Relaxed structures: Cmcm Pd3Te2(010) on F-43m BAs(110)

3 cells of Pd3Te2(010) on 6 of BAs(110), with [001] along [1-1-1]; the film is strained by +3.9% and +0.7% in the plane and −2.6% along its normal. The learned potential PET-MAD placed the film on the substrate, for up to three pairs of terminations. DFT then relaxed up to 6 Å on each side of the interface, with the rest of the substrate held and the rest of the film rigid, and the same atoms of each slab alone.

The interface (84 As, 84 B, 36 Pd and 24 Te atoms), relaxed in r2SCAN+rVV10:
228
Lattice="6.7606 4.7805 0 -6.7606 9.5609 0 0 0 48" pbc="T T F"
As -0.004 1.116 6.78
As -3.384 5.897 6.78
As -0.004 5.897 6.78
As 3.377 5.897 6.78
As -3.384 10.677 6.78
As -0.004 10.677 6.78
B 1.687 2.119 7.306
B -1.693 6.899 7.306
B 1.687 6.899 7.306
B 5.068 6.899 7.306
B -1.693 11.68 7.306
B 1.687 11.68 7.306
As -1.69 3.611 8.621
As 1.69 3.611 8.621
As 5.07 3.611 8.621
B -0.001 4.776 8.606
B 3.379 4.776 8.606
As -5.071 8.392 8.621
As -1.69 8.392 8.621
As 1.69 8.392 8.621
B -3.381 9.556 8.606
B -0.001 9.556 8.606
B 3.379 9.556 8.606
B -0.001 14.337 8.606
As 0.003 1.188 10.307
B 1.693 2.383 10.324
As -3.378 5.969 10.307
As 0.003 5.969 10.307
As 3.383 5.969 10.307
B -1.688 7.164 10.324
B 1.693 7.164 10.324
B 5.073 7.164 10.324
As -3.378 10.749 10.307
As 0.003 10.749 10.307
B -1.688 11.944 10.324
B 1.693 11.944 10.324
B 0 0 11.999
As -1.69 3.585 11.999
As 1.69 3.585 11.999
As 5.07 3.585 11.999
B -3.38 4.78 11.999
B 0 4.781 11.999
B 3.38 4.78 11.999
As -5.07 8.366 11.999
As -1.69 8.366 11.999
As 1.69 8.366 11.999
B -3.38 9.561 11.999
B 0 9.561 11.999
As 0 1.195 13.689
B -1.69 2.39 13.689
B 1.69 2.39 13.689
As -3.38 5.976 13.689
As 0 5.976 13.689
As 3.38 5.976 13.689
B -5.07 7.171 13.689
B -1.69 7.171 13.689
B 1.69 7.171 13.689
As -3.38 10.756 13.689
As 0 10.756 13.689
B -1.69 11.951 13.689
B 0 0 15.38
As -1.69 3.585 15.38
As 1.69 3.585 15.38
As 5.07 3.585 15.38
B -3.38 4.78 15.38
B 0 4.781 15.38
B 3.38 4.78 15.38
As -5.07 8.366 15.38
As -1.69 8.366 15.38
As 1.69 8.366 15.38
B -3.38 9.561 15.38
B 0 9.561 15.38
As 0 1.195 17.07
B -1.69 2.39 17.07
B 1.69 2.39 17.07
As -3.38 5.976 17.07
As 0 5.976 17.07
As 3.38 5.976 17.07
B -5.07 7.171 17.07
B -1.69 7.171 17.07
B 1.69 7.171 17.07
As -3.38 10.756 17.07
As 0 10.756 17.07
B -1.69 11.951 17.07
B 0 0 18.76
As -1.69 3.585 18.76
As 1.69 3.585 18.76
As 5.07 3.585 18.76
B -3.38 4.78 18.76
B 0 4.781 18.76
B 3.38 4.78 18.76
As -5.07 8.366 18.76
As -1.69 8.366 18.76
As 1.69 8.366 18.76
B -3.38 9.561 18.76
B 0 9.561 18.76
As 0 1.195 20.45
B -1.69 2.39 20.45
B 1.69 2.39 20.45
As -3.38 5.976 20.45
As 0 5.976 20.45
As 3.38 5.976 20.45
B -5.07 7.171 20.45
B -1.69 7.171 20.45
B 1.69 7.171 20.45
As -3.38 10.756 20.45
As 0 10.756 20.45
B -1.69 11.951 20.45
B 0 0 22.14
As -1.69 3.585 22.14
As 1.69 3.585 22.14
As 5.07 3.585 22.14
B -3.38 4.78 22.14
B 0 4.781 22.14
B 3.38 4.78 22.14
As -5.07 8.366 22.14
As -1.69 8.366 22.14
As 1.69 8.366 22.14
B -3.38 9.561 22.14
B 0 9.561 22.14
As 0 1.195 23.83
B -1.69 2.39 23.83
B 1.69 2.39 23.83
As -3.38 5.976 23.83
As 0 5.976 23.83
As 3.38 5.976 23.83
B -5.07 7.171 23.83
B -1.69 7.171 23.83
B 1.69 7.171 23.83
As -3.38 10.756 23.83
As 0 10.756 23.83
B -1.69 11.951 23.83
As -1.699 3.588 25.498
As 1.701 3.579 25.542
As 5.065 3.596 25.497
B -3.383 4.787 25.531
B 0.006 4.759 25.49
B 3.375 4.785 25.54
As -5.06 8.359 25.537
As -1.694 8.387 25.487
As 1.701 8.364 25.525
B -6.745 9.549 25.504
B -3.39 9.569 25.546
B 0.014 9.556 25.506
As -0.004 5.987 27.127
B 5.079 7.149 27.132
B -1.681 7.158 27.119
B -1.685 11.942 27.129
As -0.01 1.188 27.184
B 1.685 7.172 27.229
As 0 10.778 27.172
B 1.674 2.369 27.263
As -3.364 5.969 27.264
As 3.395 5.971 27.269
B -5.069 7.173 27.255
As -3.36 10.758 27.283
As -1.603 8.371 28.745
B -0.101 4.808 28.783
As -1.619 3.429 28.869
As 1.64 3.722 28.92
B 3.443 4.679 28.943
B 6.661 4.846 28.883
As -5.127 8.435 28.941
As 1.657 8.449 28.897
B 3.441 9.443 28.91
B -0.051 9.69 28.905
As -1.625 13.014 28.872
B -3.345 9.434 28.958
Pd -0.908 1.445 30.436
Pd -0.564 11.239 30.433
Te -0.734 6.314 30.455
Pd -3.24 5.448 30.905
Pd 3.389 5.094 31.036
Pd 1.623 7.35 31.082
Pd -4.875 7.685 31.233
Te -3.004 9.749 31.297
Te 1.373 3.259 31.624
Te -0.672 13.589 31.89
Te 4.105 7.574 32.002
Te 1.067 9.924 31.953
Pd -1.09 5.027 32.719
Pd -0.895 8.113 32.656
Pd -5.306 10.328 32.745
Pd -2.975 12.101 32.735
Pd 1.581 5.562 33.068
Pd -3.285 6.877 33.228
Pd 3.624 7.014 34.507
Pd 1.341 10.344 34.528
Pd -0.852 13.521 34.521
Te 0.648 7.415 34.828
Te -4.762 8.438 34.796
Te -1.413 10.796 34.764
Te -0.161 1.893 34.87
Te 3.142 4.288 34.862
Te -2.645 4.928 34.925
Pd 0.169 4.676 35.268
Pd -2.004 8.103 35.301
Pd -4.166 11.111 35.252
Pd -1.859 3.165 36.909
Pd 2.406 6.204 36.91
Pd -4.112 6.352 36.909
Pd 0.152 9.391 36.91
Pd -6.366 9.539 36.909
Pd -2.101 12.578 36.91
Te 0.27 4.686 37.882
Te -1.983 7.873 37.882
Te -4.237 11.059 37.882
Te 4.781 5.479 38.012
Te 2.527 8.666 38.012
Te 0.274 11.853 38.012
Pd 0.089 2.165 39.032
Pd 2.7 4.017 39.032
Pd -2.164 5.352 39.032
Pd 0.446 7.204 39.032
Pd -4.418 8.539 39.032
Pd -1.807 10.391 39.032
Pd 4.788 5.468 40.603
Pd 2.535 8.655 40.603
Pd 0.281 11.842 40.603
Te -1.373 3.51 41.067
Te 1.933 5.85 41.065
Te -3.627 6.697 41.067
Te -0.32 9.037 41.065
Te -5.88 9.884 41.067
Te -2.574 12.224 41.065
Pd 1.407 3.079 41.238
Pd -0.847 6.266 41.238
Pd -3.1 9.453 41.238

The strained slab of Cmcm Pd3Te2(010) alone (36 Pd and 24 Te atoms), relaxed in r2SCAN+rVV10:
60
Lattice="6.7606 4.7805 0 -6.7606 9.5609 0 0 0 24" pbc="T T F"
Pd -0.682 1.552 6.93
Pd 3.644 4.607 6.93
Pd -2.934 4.736 6.93
Pd 1.389 7.795 6.929
Pd -5.187 7.924 6.929
Pd -0.864 10.983 6.931
Te 1.48 3.08 7.351
Te -0.773 6.267 7.352
Te -3.026 9.454 7.352
Te 3.733 7.062 7.671
Te 1.481 10.25 7.671
Te -0.771 13.438 7.671
Pd -0.827 3.835 8.664
Pd 1.537 5.512 8.663
Pd -3.082 7.021 8.664
Pd -0.718 8.699 8.663
Pd -5.337 10.207 8.663
Pd -2.973 11.884 8.663
Pd 3.733 7.061 10.294
Pd 1.48 10.248 10.294
Pd -0.773 13.435 10.294
Te 3.138 4.258 10.65
Te -2.431 5.084 10.65
Te -1.37 10.633 10.649
Te -0.178 1.897 10.65
Te 0.884 7.446 10.65
Te -4.684 8.271 10.651
Pd 0.354 4.672 11.101
Pd -1.899 7.859 11.101
Pd -4.154 11.045 11.101
Pd -1.783 3.154 12.736
Pd 2.482 6.193 12.737
Pd -4.037 6.341 12.736
Pd 0.228 9.38 12.737
Pd -6.29 9.528 12.736
Pd -2.025 12.567 12.737
Te 0.346 4.675 13.709
Te -1.907 7.862 13.709
Te -4.161 11.048 13.709
Te 4.856 5.468 13.839
Te 2.603 8.655 13.839
Te 0.349 11.841 13.839
Pd 0.165 2.154 14.859
Pd 2.776 4.006 14.859
Pd -2.088 5.341 14.859
Pd 0.522 7.193 14.859
Pd -4.342 8.528 14.859
Pd -1.731 10.38 14.859
Pd 4.864 5.457 16.431
Pd 2.61 8.644 16.431
Pd 0.357 11.831 16.431
Te -1.297 3.499 16.894
Te 2.009 5.839 16.892
Te -3.551 6.686 16.894
Te -0.245 9.026 16.892
Te -5.804 9.873 16.894
Te -2.498 12.213 16.892
Pd 1.482 3.068 17.066
Pd -0.771 6.255 17.066
Pd -3.025 9.442 17.066

The interface (84 As, 84 B, 36 Pd and 24 Te atoms), relaxed in r2SCAN+rVV10:
228
Lattice="6.7606 4.7805 0 -6.7606 9.5609 0 0 0 48" pbc="T T F"
As -0.004 1.116 6.821
As -3.384 5.897 6.821
As -0.004 5.897 6.821
As 3.377 5.897 6.821
As -3.384 10.677 6.821
As -0.004 10.677 6.821
B 1.687 2.119 7.348
B -1.693 6.899 7.348
B 1.687 6.899 7.348
B 5.068 6.899 7.348
B -1.693 11.68 7.348
B 1.687 11.68 7.348
B -0.001 4.776 8.647
B 3.379 4.776 8.647
B -3.381 9.556 8.647
B -0.001 9.556 8.647
B 3.379 9.556 8.647
B -0.001 14.337 8.647
As -1.69 3.611 8.662
As 1.69 3.611 8.662
As 5.07 3.611 8.662
As -5.071 8.392 8.662
As -1.69 8.392 8.662
As 1.69 8.392 8.662
As 0.003 1.188 10.348
As -3.378 5.969 10.348
As 0.003 5.969 10.348
As 3.383 5.969 10.348
As -3.378 10.749 10.348
As 0.003 10.749 10.348
B 1.693 2.383 10.365
B -1.688 7.164 10.365
B 1.693 7.164 10.365
B 5.073 7.164 10.365
B -1.688 11.944 10.365
B 1.693 11.944 10.365
B 0 0 12.04
As -1.69 3.585 12.04
As 1.69 3.585 12.04
As 5.07 3.585 12.04
B -3.38 4.78 12.04
B 0 4.781 12.04
B 3.38 4.78 12.04
As -5.07 8.366 12.04
As -1.69 8.366 12.04
As 1.69 8.366 12.04
B -3.38 9.561 12.04
B 0 9.561 12.04
As 0 1.195 13.73
B -1.69 2.39 13.73
B 1.69 2.39 13.73
As -3.38 5.976 13.73
As 0 5.976 13.73
As 3.38 5.976 13.73
B -5.07 7.171 13.73
B -1.69 7.171 13.73
B 1.69 7.171 13.73
As -3.38 10.756 13.73
As 0 10.756 13.73
B -1.69 11.951 13.73
B 0 0 15.421
As -1.69 3.585 15.421
As 1.69 3.585 15.421
As 5.07 3.585 15.421
B -3.38 4.78 15.421
B 0 4.781 15.421
B 3.38 4.78 15.421
As -5.07 8.366 15.421
As -1.69 8.366 15.421
As 1.69 8.366 15.421
B -3.38 9.561 15.421
B 0 9.561 15.421
As 0 1.195 17.111
B -1.69 2.39 17.111
B 1.69 2.39 17.111
As -3.38 5.976 17.111
As 0 5.976 17.111
As 3.38 5.976 17.111
B -5.07 7.171 17.111
B -1.69 7.171 17.111
B 1.69 7.171 17.111
As -3.38 10.756 17.111
As 0 10.756 17.111
B -1.69 11.951 17.111
B 0 0 18.801
As -1.69 3.585 18.801
As 1.69 3.585 18.801
As 5.07 3.585 18.801
B -3.38 4.78 18.801
B 0 4.781 18.801
B 3.38 4.78 18.801
As -5.07 8.366 18.801
As -1.69 8.366 18.801
As 1.69 8.366 18.801
B -3.38 9.561 18.801
B 0 9.561 18.801
As 0 1.195 20.491
B -1.69 2.39 20.491
B 1.69 2.39 20.491
As -3.38 5.976 20.491
As 0 5.976 20.491
As 3.38 5.976 20.491
B -5.07 7.171 20.491
B -1.69 7.171 20.491
B 1.69 7.171 20.491
As -3.38 10.756 20.491
As 0 10.756 20.491
B -1.69 11.951 20.491
B 0 0 22.181
As -1.69 3.585 22.181
As 1.69 3.585 22.181
As 5.07 3.585 22.181
B -3.38 4.78 22.181
B 0 4.781 22.181
B 3.38 4.78 22.181
As -5.07 8.366 22.181
As -1.69 8.366 22.181
As 1.69 8.366 22.181
B -3.38 9.561 22.181
B 0 9.561 22.181
As 0 1.195 23.871
B -1.69 2.39 23.871
B 1.69 2.39 23.871
As -3.38 5.976 23.871
As 0 5.976 23.871
As 3.38 5.976 23.871
B -5.07 7.171 23.871
B -1.69 7.171 23.871
B 1.69 7.171 23.871
As -3.38 10.756 23.871
As 0 10.756 23.871
B -1.69 11.951 23.871
As -1.687 8.385 25.52
B -3.403 9.537 25.532
As -1.69 13.143 25.536
As -1.684 3.591 25.581
As 1.674 3.583 25.562
B 0.004 4.792 25.559
B 3.379 4.775 25.575
B 6.751 4.773 25.578
As -5.087 8.355 25.582
As 1.705 8.368 25.567
B 0.019 9.558 25.553
B 3.378 9.562 25.556
B -1.706 11.881 27.136
B 1.652 2.336 27.238
As -3.37 6.002 27.238
As 0.011 6.035 27.217
B -1.694 7.189 27.157
As -3.403 10.751 27.189
As -0.049 1.143 27.321
B -1.683 2.384 27.28
As 3.399 5.991 27.275
B -5.073 7.19 27.322
B 1.727 7.185 27.276
As 0.003 10.736 27.256
As 1.675 3.687 28.794
B -0.01 4.809 28.844
As -1.756 8.32 28.849
B 3.407 4.725 28.895
B -3.28 4.827 28.92
B 0.012 9.447 28.9
B -3.337 9.647 28.895
As -1.815 12.93 28.852
As -1.64 3.576 28.982
As 1.766 8.394 28.984
B -0.153 14.178 29.001
As -5.071 8.452 29.055
Pd -2.749 6.501 30.322
Pd -2.655 11.123 30.47
Pd 3.226 5.382 30.892
Te -0.211 5.833 30.861
Te -0.127 10.529 30.863
Te 5.814 5.306 31.108
Te 1.879 2.774 31.275
Pd -5.142 7.506 31.316
Pd 1.605 7.575 31.3
Pd -0.973 3.133 31.489
Te 3.472 9.253 31.84
Te -3.052 8.963 31.9
Pd 1.37 4.9 33.032
Pd -0.604 13.001 33.115
Pd 1.332 10.021 33.195
Pd 3.761 6.738 33.372
Pd -3.235 11.251 33.395
Pd -1.057 8.119 33.49
Te -0.77 3.324 34.201
Te -5.42 9.771 34.205
Te 3.687 4.216 34.345
Te 1.329 7.353 34.341
Te -3.157 6.52 34.358
Te -0.885 10.67 34.471
Pd -0.725 5.787 35.317
Pd 1.557 2.663 35.374
Pd 5.803 5.688 35.399
Pd 3.584 8.852 35.441
Pd -3.105 9.038 35.449
Pd 1.219 12.133 35.374
Pd 3.627 4.196 37.03
Pd 1.373 7.383 37.03
Pd -0.88 10.57 37.03
Te 0.839 4.606 37.444
Te 4.167 6.97 37.445
Te -1.415 7.793 37.444
Te 1.914 10.157 37.445
Te -3.668 10.98 37.444
Te -0.34 13.344 37.445
Pd 0.246 1.806 37.805
Pd -2.007 4.993 37.805
Pd -4.261 8.18 37.805
Pd 2.436 3.356 39.436
Pd 4.795 5.025 39.442
Pd 0.182 6.543 39.436
Pd 2.542 8.212 39.442
Pd -2.071 9.73 39.436
Pd 0.288 11.399 39.442
Te 0.242 1.804 40.443
Te -2.011 4.991 40.443
Te -4.265 8.178 40.443
Te 2.495 5.791 40.809
Te 0.242 8.978 40.809
Te -2.012 12.165 40.809
Pd 0.347 4.266 41.185
Pd 4.649 7.31 41.186
Pd -1.906 7.453 41.185
Pd 2.396 10.497 41.186
Pd -4.16 10.64 41.185
Pd 0.142 13.684 41.186

The strained slab of Cmcm Pd3Te2(010) alone (36 Pd and 24 Te atoms), relaxed in r2SCAN+rVV10:
60
Lattice="6.7606 4.7805 0 -6.7606 9.5609 0 0 0 24" pbc="T T F"
Te 0.531 10.615 6.8
Te -0.325 5.674 6.973
Te 3.47 8.276 6.983
Pd 2.515 5.643 7.083
Te 2.07 2.97 7.242
Te 5.181 5.236 7.25
Pd -1.923 11.564 7.153
Te -2.954 9.074 7.5
Pd -0.695 3.023 7.694
Pd 0.893 7.961 7.707
Pd -2.917 6.187 7.771
Pd -5.225 7.857 8.153
Pd 1.06 4.746 9.242
Pd -1.025 13.066 9.238
Pd 3.814 6.705 9.252
Pd -1.291 8.076 9.337
Pd -3.478 11.256 9.344
Pd 1.426 10.053 9.36
Te -5.498 9.609 10.097
Te -0.919 3.291 10.345
Te 1.256 7.321 10.331
Te 3.454 4.221 10.446
Te -3.204 6.487 10.364
Te -1.012 10.578 10.427
Pd 1.42 2.553 11.414
Pd 5.694 5.598 11.42
Pd -0.816 5.781 11.391
Pd 3.42 8.785 11.37
Pd -3.158 9.09 11.407
Pd 1.141 12.085 11.429
Pd 3.536 4.134 13.045
Pd 1.283 7.321 13.045
Pd -0.971 10.508 13.045
Te 0.748 4.544 13.459
Te 4.077 6.908 13.459
Te -1.505 7.731 13.459
Te 1.823 10.095 13.459
Te -3.759 10.918 13.459
Te -0.43 13.282 13.459
Pd 0.156 1.744 13.819
Pd -2.098 4.931 13.819
Pd -4.351 8.118 13.819
Pd 2.345 3.294 15.451
Pd 4.705 4.963 15.457
Pd 0.092 6.481 15.451
Pd 2.451 8.15 15.457
Pd -2.162 9.668 15.451
Pd 0.198 11.337 15.457
Te 0.152 1.743 16.457
Te -2.102 4.929 16.457
Te -4.355 8.117 16.457
Te 2.405 5.729 16.823
Te 0.151 8.916 16.823
Te -2.102 12.103 16.823
Pd 0.257 4.204 17.2
Pd 4.559 7.248 17.201
Pd -1.997 7.391 17.2
Pd 2.305 10.435 17.201
Pd -4.25 10.578 17.2
Pd 0.052 13.622 17.201

The interface (84 As, 84 B, 36 Pd and 24 Te atoms), relaxed in r2SCAN+rVV10:
228
Lattice="6.7606 4.7805 0 -6.7606 9.5609 0 0 0 50.4" pbc="T T F"
As -0.004 1.116 7.011
As -3.384 5.897 7.011
As -0.004 5.897 7.011
As 3.377 5.897 7.011
As -3.384 10.677 7.011
As -0.004 10.677 7.011
B 1.687 2.119 7.538
B -1.693 6.899 7.538
B 1.687 6.899 7.538
B 5.068 6.899 7.538
B -1.693 11.68 7.538
B 1.687 11.68 7.538
B -0.001 4.776 8.837
B 3.379 4.776 8.837
B -3.381 9.556 8.837
B -0.001 9.556 8.837
B 3.379 9.556 8.837
B -0.001 14.337 8.837
As -1.69 3.611 8.852
As 1.69 3.611 8.852
As 5.07 3.611 8.852
As -5.071 8.392 8.852
As -1.69 8.392 8.852
As 1.69 8.392 8.852
As 0.003 1.188 10.539
As -3.378 5.969 10.539
As 0.003 5.969 10.539
As 3.383 5.969 10.539
As -3.378 10.749 10.539
As 0.003 10.749 10.539
B 1.693 2.383 10.555
B -1.688 7.164 10.555
B 1.693 7.164 10.555
B 5.073 7.164 10.555
B -1.688 11.944 10.555
B 1.693 11.944 10.555
B 0 0 12.231
As -1.69 3.585 12.231
As 1.69 3.585 12.231
As 5.07 3.585 12.231
B -3.38 4.78 12.231
B 0 4.781 12.231
B 3.38 4.78 12.231
As -5.07 8.366 12.231
As -1.69 8.366 12.231
As 1.69 8.366 12.231
B -3.38 9.561 12.231
B 0 9.561 12.231
As 0 1.195 13.921
B -1.69 2.39 13.921
B 1.69 2.39 13.921
As -3.38 5.976 13.921
As 0 5.976 13.921
As 3.38 5.976 13.921
B -5.07 7.171 13.921
B -1.69 7.171 13.921
B 1.69 7.171 13.921
As -3.38 10.756 13.921
As 0 10.756 13.921
B -1.69 11.951 13.921
B 0 0 15.611
As -1.69 3.585 15.611
As 1.69 3.585 15.611
As 5.07 3.585 15.611
B -3.38 4.78 15.611
B 0 4.781 15.611
B 3.38 4.78 15.611
As -5.07 8.366 15.611
As -1.69 8.366 15.611
As 1.69 8.366 15.611
B -3.38 9.561 15.611
B 0 9.561 15.611
As 0 1.195 17.301
B -1.69 2.39 17.301
B 1.69 2.39 17.301
As -3.38 5.976 17.301
As 0 5.976 17.301
As 3.38 5.976 17.301
B -5.07 7.171 17.301
B -1.69 7.171 17.301
B 1.69 7.171 17.301
As -3.38 10.756 17.301
As 0 10.756 17.301
B -1.69 11.951 17.301
B 0 0 18.991
As -1.69 3.585 18.991
As 1.69 3.585 18.991
As 5.07 3.585 18.991
B -3.38 4.78 18.991
B 0 4.781 18.991
B 3.38 4.78 18.991
As -5.07 8.366 18.991
As -1.69 8.366 18.991
As 1.69 8.366 18.991
B -3.38 9.561 18.991
B 0 9.561 18.991
As 0 1.195 20.681
B -1.69 2.39 20.681
B 1.69 2.39 20.681
As -3.38 5.976 20.681
As 0 5.976 20.681
As 3.38 5.976 20.681
B -5.07 7.171 20.681
B -1.69 7.171 20.681
B 1.69 7.171 20.681
As -3.38 10.756 20.681
As 0 10.756 20.681
B -1.69 11.951 20.681
B 0 0 22.372
As -1.69 3.585 22.372
As 1.69 3.585 22.372
As 5.07 3.585 22.372
B -3.38 4.78 22.372
B 0 4.781 22.372
B 3.38 4.78 22.372
As -5.07 8.366 22.372
As -1.69 8.366 22.372
As 1.69 8.366 22.372
B -3.38 9.561 22.372
B 0 9.561 22.372
As 0 1.195 24.062
B -1.69 2.39 24.062
B 1.69 2.39 24.062
As -3.38 5.976 24.062
As 0 5.976 24.062
As 3.38 5.976 24.062
B -5.07 7.171 24.062
B -1.69 7.171 24.062
B 1.69 7.171 24.062
As -3.38 10.756 24.062
As 0 10.756 24.062
B -1.69 11.951 24.062
As 1.683 3.603 25.748
As 5.057 3.583 25.733
As -5.072 8.375 25.724
B -3.384 9.546 25.743
B 0.013 9.551 25.735
B -0.004 14.332 25.733
As -1.701 3.602 25.758
B -3.378 4.815 25.764
B -0.013 4.793 25.761
B 3.37 4.785 25.753
As -1.679 8.367 25.786
As 1.699 8.373 25.761
As -0.003 1.216 27.392
B 1.681 2.391 27.392
B 5.061 7.125 27.407
B -5.088 7.211 27.407
As -3.421 10.729 27.437
As 0.019 10.754 27.397
B -1.706 11.855 27.352
As 0.009 6.021 27.496
As 3.352 5.988 27.459
As -3.376 6.054 27.453
B 1.689 7.194 27.466
B -1.688 7.258 27.568
B 0.072 4.495 28.829
As 5.029 3.56 28.913
B 3.373 4.689 29.038
B 6.661 4.766 29.001
B 3.396 9.51 28.977
As -1.687 3.572 29.07
As -5.148 8.42 29.101
B 0.073 9.653 29.13
As 1.754 3.44 29.243
As 1.7 8.352 29.182
As -1.688 8.528 29.345
B -3.452 9.673 29.253
Pd -4.032 11.054 30.767
Te 0.525 11.246 30.812
Pd 3.461 5.287 31.062
Te -3.182 5.394 31.134
Te 6.126 5.524 31.116
Pd -1.748 12.542 31.24
Pd -1.782 3.084 31.466
Pd 2.075 7.597 31.504
Pd -1.923 7.615 31.612
Pd -2.329 10.168 32.741
Te 0.299 3.978 32.928
Pd 2.788 3.196 33.031
Te 0.116 9.082 33.044
Pd 0.174 6.516 33.261
Te -4.819 10.196 33.413
Te 3.079 6.386 33.651
Te -2.844 6.907 33.947
Pd 2.869 9.171 33.882
Te -1.358 12.682 33.889
Pd 1.229 11.482 34.001
Pd -1.523 2.975 34.526
Pd -1.061 10.473 35.309
Pd 1.218 2.557 35.36
Pd -3.477 8.97 35.502
Pd 3.584 4.306 35.577
Pd -1.071 5.702 35.587
Pd 1.363 7.41 35.623
Te 5.758 5.803 36.482
Te 3.504 8.99 36.482
Te 1.25 12.177 36.482
Te 1.253 5.003 36.686
Te -1.001 8.19 36.686
Te -3.254 11.377 36.686
Pd -0.888 3.497 37.624
Pd 3.388 6.515 37.618
Pd -3.141 6.684 37.624
Pd 1.134 9.702 37.618
Pd -5.395 9.871 37.624
Pd -1.119 12.889 37.618
Pd 1.25 5.008 39.215
Pd -1.003 8.195 39.215
Pd -3.257 11.382 39.215
Te 4.174 4.676 39.846
Te 1.92 7.863 39.846
Te -0.333 11.05 39.846
Te 0.583 2.139 39.855
Te -1.67 5.326 39.855
Te -3.924 8.513 39.855
Pd 4.629 7.39 40.063
Pd 2.375 10.577 40.063
Pd 0.122 13.764 40.063
Pd 0.116 4.2 41.555
Pd 2.404 5.814 41.553
Pd -2.137 7.387 41.555
Pd 0.151 9.001 41.553
Pd -4.391 10.574 41.555
Pd -2.103 12.188 41.553
Te 2.384 3.412 42.868
Te 0.131 6.598 42.868
Te -2.123 9.785 42.868

The strained slab of Cmcm Pd3Te2(010) alone (36 Pd and 24 Te atoms), relaxed in r2SCAN+rVV10:
60
Lattice="6.7606 4.7805 0 -6.7606 9.5609 0 0 0 25.6" pbc="T T F"
Te -0.586 1.494 6.561
Te -2.84 4.681 6.561
Te -5.094 7.868 6.561
Pd -0.549 3.911 7.805
Pd 3.884 7.046 7.803
Pd -2.803 7.098 7.805
Pd 1.631 10.233 7.803
Pd -5.056 10.285 7.805
Pd -0.623 13.42 7.803
Pd 1.663 5.474 9.296
Pd -0.59 8.661 9.296
Pd -2.844 11.848 9.296
Te 1.22 2.771 9.535
Te 4.363 4.994 9.533
Te -1.034 5.957 9.535
Te 2.109 8.181 9.533
Te -3.287 9.144 9.535
Te -0.144 11.368 9.533
Pd -1.716 3.087 10.157
Pd -3.969 6.274 10.157
Pd -6.223 9.461 10.157
Pd 0.425 4.61 11.813
Pd 2.89 6.351 11.81
Pd -1.828 7.797 11.813
Pd 0.636 9.538 11.81
Pd -4.082 10.984 11.813
Pd -1.617 12.725 11.81
Te -1.724 3.093 12.698
Te -3.978 6.28 12.698
Te -6.231 9.467 12.698
Te 2.785 3.887 12.902
Te 0.531 7.074 12.902
Te -1.722 10.261 12.902
Pd 0.645 2.38 13.839
Pd 4.92 5.398 13.834
Pd -1.609 5.567 13.839
Pd 2.667 8.585 13.834
Pd -3.862 8.754 13.839
Pd 0.413 11.772 13.834
Pd 2.783 3.892 15.431
Pd 0.529 7.079 15.431
Pd -1.724 10.266 15.431
Te -0.138 4.21 16.07
Te 3.452 6.747 16.061
Te -2.391 7.397 16.07
Te 1.199 9.934 16.061
Te -4.645 10.584 16.07
Te -1.055 13.121 16.061
Pd -0.599 1.493 16.279
Pd -2.853 4.68 16.279
Pd -5.106 7.867 16.279
Pd 1.649 3.083 17.771
Pd 3.937 4.697 17.769
Pd -0.605 6.27 17.771
Pd 1.683 7.884 17.769
Pd -2.858 9.457 17.771
Pd -0.57 11.071 17.769
Te 1.663 5.482 19.083
Te -0.59 8.669 19.083
Te -2.844 11.856 19.083
